Relaxed structures from a DFT study of Ga on Ge's site at the I3 (T2) stacking fault on (0001) in Ge (P63/mmc)

They can include metastable forms, forms that only their symmetry keeps from distorting, and reference structures, such as a clean host or a free molecule. Many lattices were held, and may come from another functional. Learned potentials proposed many of the starting structures, and made any amorphous part.

A periodic cell with the fault and a point defect at one site (1 Ga and 191 Ge atoms, charge -1), relaxed in r2SCAN:
192
Lattice="11.9986 -6.9274 0 0 13.8548 0 0 0 26.3789" pbc="T T T"
Ge 6 -3.463 0.026
Ge 10.004 -3.465 0.03
Ge 4.009 -0.004 0.039
Ge 8 0.001 0.026
Ge 2.001 3.474 0.039
Ge 5.996 3.462 0.03
Ge 10 3.464 0.026
Ge 0 6.928 0.026
Ge 4.001 6.928 0.026
Ge 8 6.929 0.025
Ge 11.99 6.923 0.038
Ge 2.001 10.396 0.03
Ge 10.012 -3.47 2.506
Ge 0.023 0.013 2.503
Ge 3.977 0.014 2.504
Ge 8.006 0 2.5
Ge 11.996 0.006 2.5
Ge 2 3.436 2.504
Ge 5.988 3.457 2.506
Ge 9.996 3.458 2.499
Ge 4.003 6.934 2.499
Ge 7.992 6.928 2.499
Ge 2 10.405 2.506
Ge 6.004 10.386 2.5
Ge 4.015 -2.294 3.311
Ge 8.005 -2.313 3.318
Ge 5.994 1.134 3.311
Ga 1.997 1.153 3.326
Ge 9.998 1.154 3.322
Ge 0.02 4.624 3.311
Ge 3.979 4.624 3.311
Ge 7.992 4.614 3.318
Ge 11.982 4.632 3.311
Ge 1.999 8.09 3.318
Ge 5.998 8.082 3.322
Ge 10.002 8.06 3.311
Ge 10.009 -5.78 5.788
Ge 4 -2.296 5.788
Ge 8.001 -2.31 5.793
Ge 5.989 1.147 5.788
Ge 2 1.154 5.769
Ge 9.999 1.154 5.795
Ge 0.011 4.613 5.788
Ge 3.988 4.613 5.788
Ge 7.997 4.617 5.792
Ge 1.999 8.084 5.793
Ge 5.999 8.082 5.795
Ge -0.001 11.558 5.788
Ge 5.996 -3.46 6.62
Ge 10.005 -3.466 6.615
Ge 0.019 0.011 6.636
Ge 3.983 0.011 6.637
Ge 7.995 0.002 6.62
Ge 2.001 3.444 6.636
Ge 5.995 3.461 6.614
Ge 10.004 3.468 6.62
Ge 0.001 6.922 6.62
Ge 3.999 6.923 6.62
Ge 8.005 6.93 6.62
Ge 2 10.398 6.615
Ge 5.999 -3.463 9.096
Ge 10.001 -3.465 9.092
Ge 4.004 -0.002 9.104
Ge 7.998 0 9.096
Ge 2 3.469 9.104
Ge 5.997 3.463 9.091
Ge 9.999 3.464 9.095
Ge 0 6.927 9.096
Ge 3.999 6.927 9.096
Ge 8 6.928 9.095
Ge 11.994 6.925 9.104
Ge 2 10.394 9.092
Ge 9.997 -5.772 9.929
Ge 8 -2.31 9.922
Ge 11.997 -2.309 9.929
Ge 1.999 1.154 9.926
Ge 5.999 1.155 9.929
Ge 9.998 1.154 9.923
Ge 4 4.618 9.929
Ge 7.996 4.617 9.922
Ge 1.999 8.084 9.922
Ge 5.998 8.082 9.923
Ge -0.001 11.544 9.929
Ge 3.998 11.544 9.929
Ge 9.998 -5.77 12.38
Ge 8 -2.308 12.376
Ge 11.997 -2.308 12.38
Ge 2 1.155 12.377
Ge 6.001 1.157 12.38
Ge 9.999 1.155 12.377
Ge 4.002 4.62 12.38
Ge 7.999 4.619 12.376
Ge 2 8.083 12.376
Ge 6 8.083 12.377
Ge 0.001 11.544 12.38
Ge 3.999 11.544 12.38
Ge 7.997 -4.617 13.208
Ge 1.999 -1.154 13.209
Ge 5.999 -1.154 13.206
Ge 9.997 -1.153 13.209
Ge 0 2.309 13.208
Ge 3.999 2.309 13.208
Ge 8 2.31 13.208
Ge 1.999 5.773 13.206
Ge 6 5.774 13.208
Ge 9.999 5.773 13.206
Ge 0 9.235 13.208
Ge 3.999 9.235 13.208
Ge 7.998 -4.617 15.685
Ge 2 -1.154 15.686
Ge 5.999 -1.154 15.683
Ge 9.998 -1.154 15.685
Ge 0 2.31 15.685
Ge 3.999 2.31 15.685
Ge 7.999 2.31 15.685
Ge 1.999 5.773 15.683
Ge 6 5.774 15.685
Ge 9.999 5.773 15.683
Ge 0 9.237 15.685
Ge 3.999 9.237 15.685
Ge 9.999 -5.772 16.514
Ge 4 -2.308 16.514
Ge 7.999 -2.308 16.514
Ge 2 1.156 16.515
Ge 6 1.155 16.514
Ge 9.999 1.156 16.515
Ge 0.001 4.62 16.515
Ge 4 4.62 16.514
Ge 8 4.62 16.514
Ge 2 8.082 16.514
Ge 6 8.083 16.514
Ge 0 11.547 16.514
Ge 9.998 -5.773 18.967
Ge 3.999 -2.308 18.967
Ge 7.998 -2.309 18.966
Ge 1.999 1.155 18.967
Ge 5.998 1.154 18.967
Ge 9.998 1.155 18.967
Ge 0 4.618 18.967
Ge 3.998 4.618 18.967
Ge 7.998 4.619 18.966
Ge 11.997 4.619 18.967
Ge 1.999 8.082 18.966
Ge 5.998 8.082 18.966
Ge 6 -3.463 19.795
Ge 9.998 -3.463 19.795
Ge 0 0.001 19.798
Ge 3.999 0.001 19.799
Ge 7.999 0 19.795
Ge 2 3.464 19.798
Ge 6 3.465 19.795
Ge 9.998 3.464 19.795
Ge 0 6.929 19.795
Ge 3.999 6.929 19.795
Ge 7.999 6.928 19.795
Ge 1.999 10.391 19.795
Ge 6.001 -3.462 22.269
Ge 9.999 -3.463 22.268
Ge 0.003 0.002 22.273
Ge 3.998 0.002 22.273
Ge 8 0 22.269
Ge 2 3.462 22.273
Ge 6 3.465 22.268
Ge 9.999 3.465 22.269
Ge 0.001 6.929 22.269
Ge 3.999 6.929 22.269
Ge 8 6.928 22.269
Ge 2.001 10.392 22.268
Ge 9.997 -5.772 23.101
Ge 4 -2.31 23.102
Ge 7.999 -2.309 23.104
Ge 11.997 -2.308 23.102
Ge 1.999 1.155 23.118
Ge 6 1.156 23.102
Ge 9.998 1.155 23.101
Ge 4 4.62 23.101
Ge 7.998 4.618 23.104
Ge 1.999 8.083 23.104
Ge 5.999 8.082 23.101
Ge -0.001 11.545 23.101
Ge 10.001 -5.775 25.571
Ge 4 -2.305 25.572
Ge 8.002 -2.311 25.577
Ge 2 1.155 25.592
Ge 5.996 1.153 25.572
Ge 9.999 1.155 25.574
Ge 0.003 4.617 25.572
Ge 3.996 4.617 25.572
Ge 7.996 4.617 25.577
Ge 2 8.086 25.577
Ge 5.999 8.082 25.573
Ge 0 11.549 25.572

A periodic cell with the fault and a point defect at one site (1 Ga and 191 Ge atoms, charge -1), relaxed in r2SCAN:
192
Lattice="11.9986 -6.9274 0 0 13.8548 0 0 0 26.3789" pbc="T T T"
Ga 11.997 -6.925 0.024
Ge 5.993 -3.459 0.015
Ge 9.983 -3.477 0.008
Ge 3.995 0.022 0.008
Ge 8 0.002 0.019
Ge 2.016 3.451 0.008
Ge 6.006 3.468 0.015
Ge 10.019 3.458 0.008
Ge 0.001 6.921 0.014
Ge 4 6.928 0.019
Ge 8.003 6.949 0.008
Ge 1.979 10.387 0.008
Ge 5.998 -3.461 2.489
Ge 9.999 -3.475 2.485
Ge 0 0.002 2.465
Ge 3.989 0.008 2.485
Ge 8 0.001 2.492
Ge 2.001 3.452 2.485
Ge 6.002 3.465 2.489
Ge 10.011 3.471 2.485
Ge 0.001 6.927 2.489
Ge 4 6.928 2.492
Ge 8.01 6.935 2.485
Ge 1.989 10.399 2.484
Ge 10.016 -5.782 3.333
Ge 3.994 -2.305 3.312
Ge 8.003 -2.312 3.317
Ge 1.98 1.145 3.333
Ge 5.994 1.153 3.317
Ge 9.999 1.161 3.317
Ge 0 4.613 3.312
Ge 3.995 4.615 3.317
Ge 8.004 4.622 3.312
Ge 1.999 8.089 3.317
Ge 6.004 8.081 3.317
Ge -0.001 11.568 3.333
Ge 9.993 -5.769 5.798
Ge 3.998 -2.308 5.787
Ge 8 -2.309 5.79
Ge 2.005 1.158 5.798
Ge 5.999 1.155 5.79
Ge 9.999 1.156 5.79
Ge 0 4.617 5.787
Ge 3.999 4.618 5.79
Ge 8.001 4.62 5.787
Ge 2 8.083 5.79
Ge 6 8.083 5.79
Ge 0 11.54 5.799
Ge 5.999 -3.462 6.621
Ge 10 -3.461 6.628
Ge 0.001 0.001 6.623
Ge 4.001 0 6.628
Ge 8 0.001 6.622
Ge 2.001 3.466 6.628
Ge 6.002 3.465 6.621
Ge 9.999 3.464 6.628
Ge 0.001 6.927 6.621
Ge 4 6.928 6.622
Ge 7.999 6.928 6.628
Ge 2.002 10.392 6.628
Ge 5.999 -3.463 9.096
Ge 9.999 -3.461 9.101
Ge 0.001 0 9.097
Ge 4.001 -0.001 9.101
Ge 7.999 0 9.097
Ge 2 3.466 9.101
Ge 6 3.464 9.096
Ge 9.997 3.463 9.101
Ge 0 6.927 9.096
Ge 4 6.928 9.097
Ge 7.998 6.927 9.101
Ge 2.002 10.391 9.101
Ge 9.999 -5.773 9.927
Ge 4 -2.31 9.93
Ge 7.998 -2.309 9.928
Ge 1.999 1.154 9.927
Ge 6 1.155 9.927
Ge 9.998 1.153 9.927
Ge 0 4.619 9.93
Ge 4 4.619 9.927
Ge 7.998 4.618 9.93
Ge 1.999 8.081 9.927
Ge 5.998 8.082 9.927
Ge 0 11.546 9.927
Ge 10 -5.772 12.38
Ge 4.001 -2.309 12.382
Ge 7.999 -2.308 12.38
Ge 2.001 1.155 12.38
Ge 6.001 1.156 12.38
Ge 10 1.154 12.38
Ge 0.001 4.619 12.382
Ge 4.001 4.619 12.38
Ge 8 4.619 12.382
Ge 2 8.082 12.38
Ge 6 8.083 12.38
Ge 0.001 11.546 12.38
Ge 7.999 -4.618 13.21
Ge 2 -1.154 13.21
Ge 5.999 -1.153 13.21
Ge 9.998 -1.155 13.21
Ge 0 2.309 13.21
Ge 4 2.31 13.21
Ge 8 2.309 13.21
Ge 2 5.773 13.21
Ge 5.999 5.774 13.21
Ge 9.999 5.773 13.21
Ge 0 9.237 13.21
Ge 3.999 9.236 13.21
Ge 7.999 -4.618 15.688
Ge 1.999 -1.154 15.688
Ge 5.999 -1.153 15.687
Ge 9.998 -1.155 15.686
Ge 0 2.309 15.688
Ge 3.999 2.309 15.687
Ge 8 2.309 15.686
Ge 2 5.773 15.686
Ge 5.999 5.774 15.687
Ge 9.999 5.774 15.688
Ge 0 9.238 15.687
Ge 3.999 9.237 15.687
Ge 10 -5.772 16.52
Ge 4 -2.308 16.515
Ge 7.999 -2.308 16.516
Ge 2 1.155 16.52
Ge 6 1.156 16.516
Ge 10 1.155 16.516
Ge 0.001 4.619 16.515
Ge 4.001 4.619 16.516
Ge 8 4.619 16.515
Ge 2 8.082 16.516
Ge 5.999 8.084 16.516
Ge 0.001 11.547 16.52
Ge 10 -5.774 18.973
Ge 3.998 -2.309 18.967
Ge 7.997 -2.309 18.968
Ge 11.997 -2.309 18.966
Ge 1.996 1.153 18.973
Ge 5.998 1.155 18.968
Ge 9.998 1.154 18.968
Ge 3.999 4.618 18.968
Ge 7.997 4.618 18.967
Ge 11.997 4.621 18.973
Ge 1.998 8.082 18.968
Ge 5.998 8.082 18.968
Ge 5.998 -3.463 19.799
Ge 9.998 -3.461 19.796
Ge -0.001 0 19.814
Ge 4 -0.001 19.796
Ge 7.999 0 19.797
Ge 1.999 3.466 19.796
Ge 5.999 3.464 19.799
Ge 9.997 3.463 19.796
Ge 0 6.927 19.799
Ge 3.999 6.928 19.797
Ge 7.997 6.927 19.796
Ge 2.001 10.391 19.796
Ge 5.997 -3.461 22.274
Ge 9.999 -3.466 22.268
Ge -0.001 0.001 22.29
Ge 3.996 0.003 22.269
Ge 7.999 0.001 22.271
Ge 2 3.461 22.269
Ge 6.001 3.465 22.274
Ge 10.002 3.466 22.269
Ge 0.001 6.926 22.274
Ge 4 6.928 22.271
Ge 8.002 6.93 22.269
Ge 1.996 10.394 22.269
Ge 9.988 -5.767 23.116
Ge 3.995 -2.307 23.105
Ge 7.999 -2.309 23.102
Ge 2.007 1.16 23.116
Ge 5.998 1.153 23.102
Ge 9.998 1.156 23.102
Ge -0.001 4.615 23.105
Ge 3.998 4.618 23.102
Ge 8.001 4.62 23.105
Ge 11.997 4.609 23.116
Ge 2 8.083 23.102
Ge 5.999 8.082 23.102
Ge 10.019 -5.785 25.582
Ge 3.987 -2.301 25.581
Ge 7.994 -2.302 25.576
Ge 1.975 1.141 25.582
Ge 9.995 1.149 25.576
Ge 6.005 1.155 25.576
Ge -0.001 4.605 25.582
Ge 4.002 4.625 25.576
Ge 8.01 4.626 25.582
Ge 11.997 4.647 25.581
Ge 2.003 8.077 25.576
Ge 5.991 8.083 25.576
